Relaxed structures: amorphous In47Zn31Sn22 oxide

A learned potential made each cell by melting and quenching, and DFT then relaxed it at 0 K.

A cell of the glass, with its volume free (In20O61Sn9Zn13), relaxed in r2SCAN+rVV10:
103
Lattice="11.008 0 0 0 11.008 0 0 0 11.008" pbc="T T T"
Sn 4.428 0.834 0.002
O 3.252 7.023 0.037
Zn 8.328 8.411 0.027
O 10.599 3.884 0.288
In 2.587 8.928 0.489
In 10.646 10.296 0.499
O 5.726 5.197 0.838
O 6.22 0.428 0.877
O 10.955 1.317 0.879
In 4.052 3.753 1.134
O 8.402 6.801 1.218
Zn 1.777 1.142 1.562
Sn 9.629 2.665 1.567
O 0.086 6.591 1.571
O 5.546 8.043 1.589
Zn 6.189 9.784 1.69
O 1.438 10.212 1.728
O 3.743 1.607 1.755
O 7.843 3.713 1.833
O 9.373 9.316 1.921
Zn 7.248 5.555 2.343
O 2.788 8.118 2.533
O 8.605 1.256 2.699
O 2.69 4.462 2.71
Sn 9.655 7.432 2.758
In 1.642 6.334 2.936
O 5.204 3.371 3.031
O 10.521 3.45 3.225
In 7.022 2.396 3.427
O 1.784 1.383 3.55
In 4.591 7.866 3.504
O 6.74 10.103 3.459
O 5.905 6.086 3.696
In 1.753 9.715 3.748
O 0.336 7.885 3.8
In 8.798 10.472 3.765
In 3.889 1.45 3.882
O 8.741 5.922 3.851
Sn 1.328 3.281 4.102
O 3.875 10.33 4.228
Sn 4.436 4.737 4.303
O 8.811 8.435 4.502
O 3.297 6.391 4.566
O 10.78 10.528 4.74
O 0.812 5.211 4.757
O 5.729 1.363 4.877
O 3.19 3.217 5.042
O 7.977 3.208 5.123
In 9.687 4.512 5.178
In 7.279 7.154 5.198
O 5.584 8.331 5.243
Sn 5.834 10.35 5.269
O 1.91 8.683 5.615
In 10.589 8.569 5.689
O 0.439 2.69 5.808
O 7.787 10.827 5.863
O 5.145 4.652 6.146
In 1.923 6.538 6.18
Zn 7.965 1.69 6.348
In 0.151 0.737 6.445
Zn 6.887 4.162 6.647
O 7.83 5.818 6.601
O 10.982 6.949 6.937
Zn 3.814 3.569 7.005
In 3.023 9.527 7.12
O 4.952 10.158 7.155
O 1.931 0.214 7.253
O 9.884 4.322 7.285
Zn 0.746 3.916 7.4
O 2.418 4.923 7.526
O 7.561 8.48 7.463
O 9.451 1.14 7.572
O 10.57 9.538 7.592
O 7.232 2.776 7.927
O 3.995 2.059 8.047
In 8.613 10.234 8.016
O 2.417 7.736 8.137
Zn 5.748 1.57 8.306
In 7.951 6.665 8.471
Zn 5.995 9.277 8.574
Zn 2.271 1.433 8.661
Sn 0.332 7.934 8.726
O 0.572 2.559 8.803
In 9.357 2.963 8.782
O 6.781 0.072 8.916
O 4.815 5.966 9.176
Sn 2.804 5.838 9.386
O 0.812 6.137 9.599
O 9.536 7.477 9.633
O 8.311 4.966 9.728
O 6.681 7.953 9.946
O 0.88 9.128 10.268
O 8.949 10.133 10.262
O 4.171 9.914 10.516
Zn 7.654 0.533 10.624
O 2.475 1.268 10.568
O 8.526 2.248 10.642
O 5.254 2.654 10.609
Zn 1.189 3.047 10.573
O 2.711 4.238 10.634
In 6.998 3.758 10.801
In 10.099 5.817 10.899
Sn 5.263 6.924 10.914

A cell of the glass, with its volume free (In18O57Sn9Zn12), relaxed in r2SCAN+rVV10:
96
Lattice="10.8058 0 0 0 10.8058 0 0 0 10.8058" pbc="T T T"
O 1.46 9.862 0.002
O 2.645 2.068 0.169
Zn 4.469 2.767 0.612
O 4.914 0.746 0.726
Zn 0.878 6.001 0.66
O 9.656 7.312 0.915
Zn 8.816 2.085 1.096
O 6.876 8.872 1.12
In 10.751 0.072 1.207
In 8.758 5.412 1.206
O 5.217 4.24 1.486
Zn 3.725 5.531 1.46
Sn 6.793 0.046 1.569
O 1.963 4.681 1.705
Zn 1.744 2.761 1.834
O 8.722 0.279 2.042
O 2.929 10.473 2.015
O 8.29 3.535 2.107
O 3.963 7.332 2.152
O 1.118 7.064 2.441
In 5.892 7.721 2.6
O 0.221 1.819 2.669
O 7.161 6.025 2.707
Zn 10.187 7.972 2.657
In 2.404 8.605 2.795
O 6.126 1.586 2.878
O 0.375 9.678 2.866
Sn 4.242 0.797 3.017
In 6.408 3.728 3.101
O 5.539 9.859 3.098
O 3.11 2.397 3.25
O 9.925 5.367 3.176
Zn 1.308 5.418 3.54
In 9.799 3.253 3.79
Sn 8.39 6.14 4.321
O 9.1 7.978 4.268
In 0.015 0.187 4.393
O 9.233 1.495 4.848
O 5.324 3.705 4.837
O 8.065 4.194 4.799
O 2.797 5.992 4.831
O 5.862 7.466 4.83
O 0.767 3.91 4.857
O 2.393 8.984 4.922
Zn 2.196 2.582 4.983
O 4.284 0.474 5.056
In 5.412 9.466 5.167
O 1.439 0.953 5.65
In 4.137 4.957 6.001
In 5.179 2 6.098
O 0.326 6.613 6.138
Sn 2.125 7.431 6.113
O 9.903 10.02 6.172
O 8.106 6.484 6.352
In 9.587 8.018 6.449
Sn 8.48 0.63 6.468
O 6.971 10.043 6.472
O 3.418 3.031 6.624
Zn 0.518 4.656 6.664
Zn 6.227 6.968 6.703
O 7.112 2.158 6.766
In 2.558 10.521 6.798
In 7.732 4.196 6.9
O 4.237 9.226 6.914
O 5.824 5.084 7.301
O 3.217 6.427 7.467
O 9.637 4.505 7.646
O 1.541 8.817 7.689
O 5.199 0.813 8.084
O 9.283 1.409 8.112
O 1.234 3.747 8.282
Sn 5.68 9.664 8.3
O 5.676 7.595 8.453
O 9.722 7.688 8.605
O 2.56 0.646 8.702
In 2.902 2.705 8.722
In 6.494 2.039 9.093
O 7.562 3.782 9.105
Zn 9.348 5.82 9.079
In 10.275 3.092 9.16
Sn 3.622 7.394 9.197
O 7.422 9.778 9.196
O 4.789 3.264 9.497
In 5.964 5.153 9.522
Sn 0.516 8.666 9.452
Zn 8.863 0.334 9.626
O 4.153 9.285 9.774
O 1.716 7.162 10.01
O 7.666 6.194 10.246
O 4.28 5.982 10.365
In 8.184 8.238 10.426
O 9.823 9.67 10.397
Sn 3.156 0.071 10.644
O 10.243 4.813 10.56
O 10.25 1.679 10.677
O 7.406 1.235 10.759

A cell of the glass, with its volume free (In20O61Sn9Zn13), relaxed in r2SCAN+rVV10:
103
Lattice="10.9711 0 0 0 10.9711 0 0 0 10.9711" pbc="T T T"
O 9.202 1.351 0.143
Zn 8.184 3.064 0.234
O 4.699 4.66 0.375
O 10.185 5.926 0.432
O 3.561 10.439 0.355
O 6.468 1.92 0.504
Zn 2.366 1.253 0.597
O 3.351 7.29 0.696
O 0.709 3.198 0.977
Sn 5.173 6.392 1.251
O 8.515 7.83 1.259
In 2.202 9.068 1.28
Zn 5.168 2.992 1.364
In 2.437 4.434 1.4
O 6.954 10.065 1.414
O 7.134 5.558 1.537
Zn 5.026 9.815 1.561
O 0.267 8.775 1.811
In 7.728 0.937 2.029
O 1.337 0.6 2.1
Sn 10.633 1.992 2.111
O 8.733 3.034 2.132
In 10.323 7.002 2.232
O 3.389 2.722 2.267
O 5.394 8.017 2.364
O 1.197 5.711 2.703
O 9.651 0.411 2.755
O 3.974 5.465 2.78
O 6.04 3.495 3.009
In 7.424 8.148 2.977
O 4.499 10.965 2.975
Zn 2.871 0.951 3.274
Sn 7.732 4.504 3.267
O 9.6 5.484 3.524
O 2.393 8.875 3.458
In 10.955 9.95 3.541
In 2.77 6.876 3.653
O 9.357 8.536 3.854
O 7.156 1.129 3.994
O 0.082 2.766 3.955
In 4.291 3.657 4.062
O 7.045 6.367 4.271
Sn 0.344 4.713 4.376
Sn 5.542 0.207 4.646
O 6.72 9.376 4.552
O 1.325 0.166 4.884
O 2.231 3.912 4.95
O 3.962 1.666 5.009
O 7.994 3.729 5.152
Zn 1.539 2.102 5.254
O 1.435 6.287 5.319
Zn 5.538 8.01 5.378
O 3.8 7.243 5.522
In 2.576 9.307 5.559
Zn 8.049 1.77 5.684
O 0.386 8.94 5.754
In 8.471 9.147 5.755
O 9.315 0.078 5.934
O 4.502 9.917 5.855
O 4.87 4.251 5.972
In 8.042 5.65 6.015
O 10.351 4.871 6.228
In 3.145 5.332 6.45
O 6.261 0.928 6.499
In 0.019 7.009 6.642
O 9.015 7.376 6.592
Sn 0.195 10.746 6.774
In 4.702 2.353 6.954
O 0.663 1.775 7.053
O 6.587 8.452 7.076
Zn 10.181 3.335 7.326
O 2.03 10.107 7.46
O 8.53 2.36 7.716
O 2.897 3.419 7.73
O 6.894 5.554 7.726
In 5.639 10.2 7.712
Zn 7.336 3.821 8.407
O 3.868 6.043 8.387
O 0.705 6.999 8.529
In 5.739 7.11 8.451
O 10.165 10.236 8.471
O 4.277 0.626 8.6
O 5.626 2.993 8.771
Sn 1.645 2.313 8.873
O 4.338 8.799 8.859
In 8.979 0.845 9.12
O 10.932 3.292 9.117
Sn 2.894 10.191 9.294
O 7.07 10.759 9.325
Zn 10.682 8.508 9.378
In 4.013 4.202 9.469
O 8.841 7.88 9.62
In 2.434 6.983 9.719
O 1.446 0.579 9.791
Zn 5.639 1.306 9.874
O 8.246 4.481 9.995
O 1.566 8.864 10.177
O 3.091 2.537 10.349
O 2.054 5.05 10.397
Zn 0.082 4.532 10.531
O 6.331 7.192 10.51
In 7.611 9.173 10.666
Sn 8.286 6.281 10.86

A cell of the glass, with its volume free (In20O61Sn9Zn13), relaxed in r2SCAN+rVV10:
103
Lattice="10.9669 0 0 0 10.9669 0 0 0 10.9669" pbc="T T T"
O 7.78 3.489 0.093
O 3.29 3.648 0.068
In 0.513 10.007 0.058
O 5.837 1.694 0.256
Sn 3.504 9.327 0.374
In 2.715 1.67 0.636
O 7.916 8.178 0.579
O 3.216 7.397 1.004
O 10.708 8.144 1.001
O 7.554 10.918 1.149
In 6.706 6.605 1.245
O 10.196 10.895 1.344
Zn 0.409 4.086 1.362
O 8.645 5.765 1.603
O 5.18 9.78 1.553
O 2.08 10.136 1.595
Zn 1.425 7.358 1.762
O 1.45 2.611 2.029
O 6.012 4.683 2.001
Sn 5.786 0.807 2.081
O 9.795 3.097 2.133
Sn 7.966 3.83 2.138
In 8.973 9.494 2.145
O 3.919 1.497 2.424
O 0.569 5.675 2.495
In 10.704 1.367 2.702
O 7.054 2.215 2.873
O 5.771 7.154 3.053
O 3.339 4.389 3.246
In 9.765 6.208 3.488
Zn 5.378 9.04 3.465
O 8.745 8.041 3.626
Sn 2.66 2.476 3.733
Sn 4.987 5.391 3.703
O 1.413 7.87 3.712
In 1.877 9.93 3.695
O 9.362 0.086 3.882
O 6.185 10.88 3.911
O 1.322 0.934 4.014
O 8.353 4.723 4.038
In 1.831 5.621 4.232
Zn 7.744 1.081 4.325
O 3.784 9.726 4.416
O 1.22 3.61 4.688
O 3.703 6.377 4.991
O 5.759 4.249 5.171
O 3.827 2.017 5.302
Zn 4.784 0.238 5.426
O 0.02 6.017 5.38
In 7.874 8.319 5.498
Zn 0.654 7.944 5.616
Zn 3.874 8.219 5.613
Zn 10.159 10.817 5.642
O 5.905 8.646 5.728
O 0.873 9.865 5.674
O 8.025 2.246 5.816
Sn 7.723 4.216 5.89
In 0.279 3.183 6.381
O 9.751 8.113 6.421
O 7.775 6.227 6.486
Sn 4.749 3.214 6.728
O 8.383 10.293 6.655
O 10.516 1.314 6.867
O 5.667 1.386 6.948
O 2.246 7.845 6.92
O 3.031 4.273 6.977
O 9.5 4.159 7.066
Zn 2.167 10.077 7.071
Zn 3.351 6.162 7.176
O 4.118 10.123 7.182
In 9.856 6.193 7.285
In 7.678 1.092 7.568
O 6.544 4.109 7.658
O 5.065 6.83 7.798
In 5.625 8.908 7.892
O 2.19 0.801 8.002
In 9.241 9.064 8.224
Sn 6.769 6.04 8.416
O 0.606 3.232 8.508
O 7.429 8.069 8.643
In 4.327 0.728 8.656
Sn 0.349 1.149 8.712
O 4.395 2.862 8.786
Zn 1.54 7.618 8.842
O 10.561 7.387 8.916
O 6.464 10.735 8.963
In 2.492 3.945 9.116
O 8.907 1.754 9.199
O 8.572 5.658 9.225
O 2.625 6.025 9.154
O 10.457 10.336 9.172
In 9.422 3.754 9.543
O 2.032 9.088 9.923
O 4.923 8.53 10.035
O 5.823 5.73 10.345
Zn 4.026 6.668 10.298
O 3.761 0.211 10.558
O 0.896 1.24 10.609
O 10.801 4.835 10.665
In 6.61 9.605 10.739
In 5.412 3.652 10.815
In 9.739 6.664 10.846
Zn 7.841 1.483 10.878

A cell of the glass, with its volume free (In18O57Sn9Zn12), relaxed in r2SCAN+rVV10:
96
Lattice="10.6419 0 0 0 10.6419 0 0 0 10.6419" pbc="T T T"
O 7.456 1.673 0.066
In 9.67 0.908 0.228
O 1.241 8.666 0.194
Zn 2.167 0.728 0.267
O 4.836 2.585 0.332
Zn 7.821 9.143 0.298
In 6.596 3.632 0.423
Zn 4.486 6.128 0.558
O 4.165 8.024 1.137
In 10.322 4.064 1.259
In 5.821 0.961 1.492
O 3.193 4.999 1.526
O 8.998 10.081 1.506
O 5.996 5.469 1.596
In 7.849 6.421 1.576
O 0.965 0.455 1.776
In 3.263 2.923 1.845
O 9.438 2.227 2.101
O 3.851 0.936 2.23
O 7.166 8.348 2.24
In 1.122 8.784 2.23
O 6.284 2.923 2.406
O 9.007 5.07 2.55
O 0.805 6.628 2.521
O 1.239 3.413 2.557
In 5.218 7.911 2.972
Sn 0.391 1.67 3.299
In 2.221 5.466 3.404
Sn 8.448 9.61 3.377
O 7.021 0.469 3.574
In 7.926 2.496 3.562
In 5.473 4.635 3.621
O 9.997 8.409 3.646
Zn 9.942 6.441 3.778
O 3.704 6.828 3.918
O 2.111 9.489 3.934
Zn 3.377 0.421 4.069
O 3.571 3.88 4.098
O 6.435 6.446 4.052
O 9.828 0.303 4.301
O 4.855 9.478 4.356
O 1.85 1.593 4.67
O 9.636 2.817 4.725
O 6.813 3.658 4.905
Zn 0.514 9.396 5.113
O 7.573 8.899 5.237
O 0.939 4.946 5.307
O 8.867 5.988 5.384
In 3.34 8.324 5.416
Sn 6.238 10.43 5.546
O 4.709 1.17 5.628
O 1.368 7.678 5.738
In 2.296 3.279 5.858
Sn 6.986 6.837 5.914
Sn 9.731 4.295 6.09
In 9.651 1.256 6.318
O 5.047 7.508 6.471
O 7.563 0.993 6.577
In 6.502 3.185 6.831
O 10.48 10.074 6.827
O 2.721 9.899 6.866
O 0.385 2.725 6.971
O 2.885 5.352 7.102
Sn 1.154 6.333 7.098
O 6.135 5.269 7.243
O 8.481 3.367 7.419
Sn 3.985 0.664 7.491
O 7.838 7.434 7.616
O 5.62 10.063 7.626
O 2.903 2.354 7.692
O 10.291 5.281 7.76
In 9.228 8.845 7.825
Sn 4.485 6.29 8.004
O 5.482 2.128 8.285
O 0.336 7.758 8.395
In 1.638 9.401 8.69
Zn 1.012 2.31 8.812
O 3.231 7.796 8.783
In 6.892 0.649 8.897
Zn 9.332 4.17 9.055
Zn 7.482 6.49 9.214
Zn 3.946 3.047 9.3
O 8.595 10.172 9.284
O 0.72 0.479 9.486
O 4.01 5.025 9.55
O 3.466 10.546 9.538
O 5.669 7.174 9.555
Sn 4.534 8.836 9.981
O 10.135 2.813 10.126
O 7.919 4.897 10.209
O 2.258 2.755 10.444
Zn 2.207 4.839 10.424
O 0.414 5.361 10.433
Zn 0.056 7.231 10.406
O 8.695 7.443 10.568
O 6.04 10.029 10.628

A cell of the glass, with its volume free (In20O61Sn9Zn13), relaxed in r2SCAN+rVV10:
103
Lattice="10.9658 0 0 0 10.9658 0 0 0 10.9658" pbc="T T T"
O 10.915 6.879 0.223
Sn 7.792 9.638 0.182
In 6.698 6.531 0.316
O 1.895 9.26 0.344
O 6.356 4.144 0.4
Zn 2.612 0.246 0.49
O 10.536 0.249 0.731
In 9.712 5.001 0.819
O 7.72 0.441 1.056
In 0.034 8.998 1.097
O 8.667 3.026 1.165
In 1.515 3.284 1.24
O 3.49 4.092 1.275
O 5.073 6.961 1.683
O 5.02 9.934 1.75
O 8.021 5.709 1.84
O 2.14 6.673 1.813
O 7.661 8.442 1.774
Sn 9.416 1.355 2.013
O 2.628 1.061 2.298
Zn 6.179 0.489 2.362
O 0.171 4.794 2.39
O 5.605 2.252 2.497
In 6.978 3.851 2.505
Sn 3.709 5.657 2.568
O 0.185 2.207 2.688
O 10.373 7.86 2.872
Zn 8.539 7.114 3.027
Zn 3.563 10.293 2.98
In 5.942 8.5 3.06
Sn 0.781 6.401 3.429
O 1.781 9.452 3.443
O 9.899 10.844 3.483
O 8.178 1.939 3.552
In 3.934 2.438 3.63
O 2.496 4.023 3.65
O 5.225 4.864 3.6
In 1.085 0.481 3.757
O 6.675 10.401 4.005
O 7.859 4.649 4.281
O 2.727 6.515 4.333
In 0.53 3.486 4.389
O 7.245 7.528 4.46
O 4.362 8.834 4.462
Zn 10.507 9.131 4.453
O 3.827 0.492 4.6
Sn 8.233 0.416 4.854
O 10.803 5.282 4.974
Sn 2.472 8.486 5.144
In 6.347 5.71 5.203
O 1.248 1.824 5.285
O 0.608 7.614 5.258
Zn 8.433 3.351 5.383
Zn 3.143 4.797 5.558
O 3.988 2.949 5.729
O 9.075 9.762 5.748
O 0.848 10.105 5.848
In 5.166 10.386 5.867
O 9.172 1.813 6.14
Zn 2.848 1.39 6.224
O 6.886 0.558 6.434
O 4.717 5.552 6.545
In 7.752 8.294 6.516
In 0.528 6.185 6.867
O 7.036 3.45 7.019
O 1.83 4.611 6.954
O 7.307 6.362 6.967
O 3.084 8.236 6.996
Zn 5.109 3.585 7.121
O 5.876 8.833 7.123
O 3.802 0.205 7.407
Sn 10.475 10.104 7.353
Sn 7.895 1.66 7.841
O 9.481 8.362 7.776
In 4.84 7.156 7.947
O 9.9 5.521 8.089
O 0.477 2.375 8.238
O 9.344 0.357 8.518
In 7.654 5.022 8.463
In 2.795 9.61 8.598
In 2.138 3.489 8.738
O 0.913 7.371 8.66
O 4.227 2.974 8.789
O 0.892 10.361 8.76
Zn 10.345 3.811 8.877
Zn 4.76 1.046 8.981
O 8.528 3.159 9.152
O 6.637 1.262 9.385
O 5.781 5.8 9.357
Sn 9.993 7.25 9.395
O 3.73 7.942 9.631
In 0.137 1.054 9.821
O 2.738 5.177 9.805
O 3.908 10.711 10.101
O 8.471 6.113 10.154
O 6.445 8.537 10.266
In 4.543 4.335 10.415
O 9.523 8.995 10.49
O 1.947 1.921 10.608
In 2.037 6.999 10.571
Zn 7.356 2.532 10.712
O 0.095 3.885 10.7
Zn 4.647 9.091 10.964
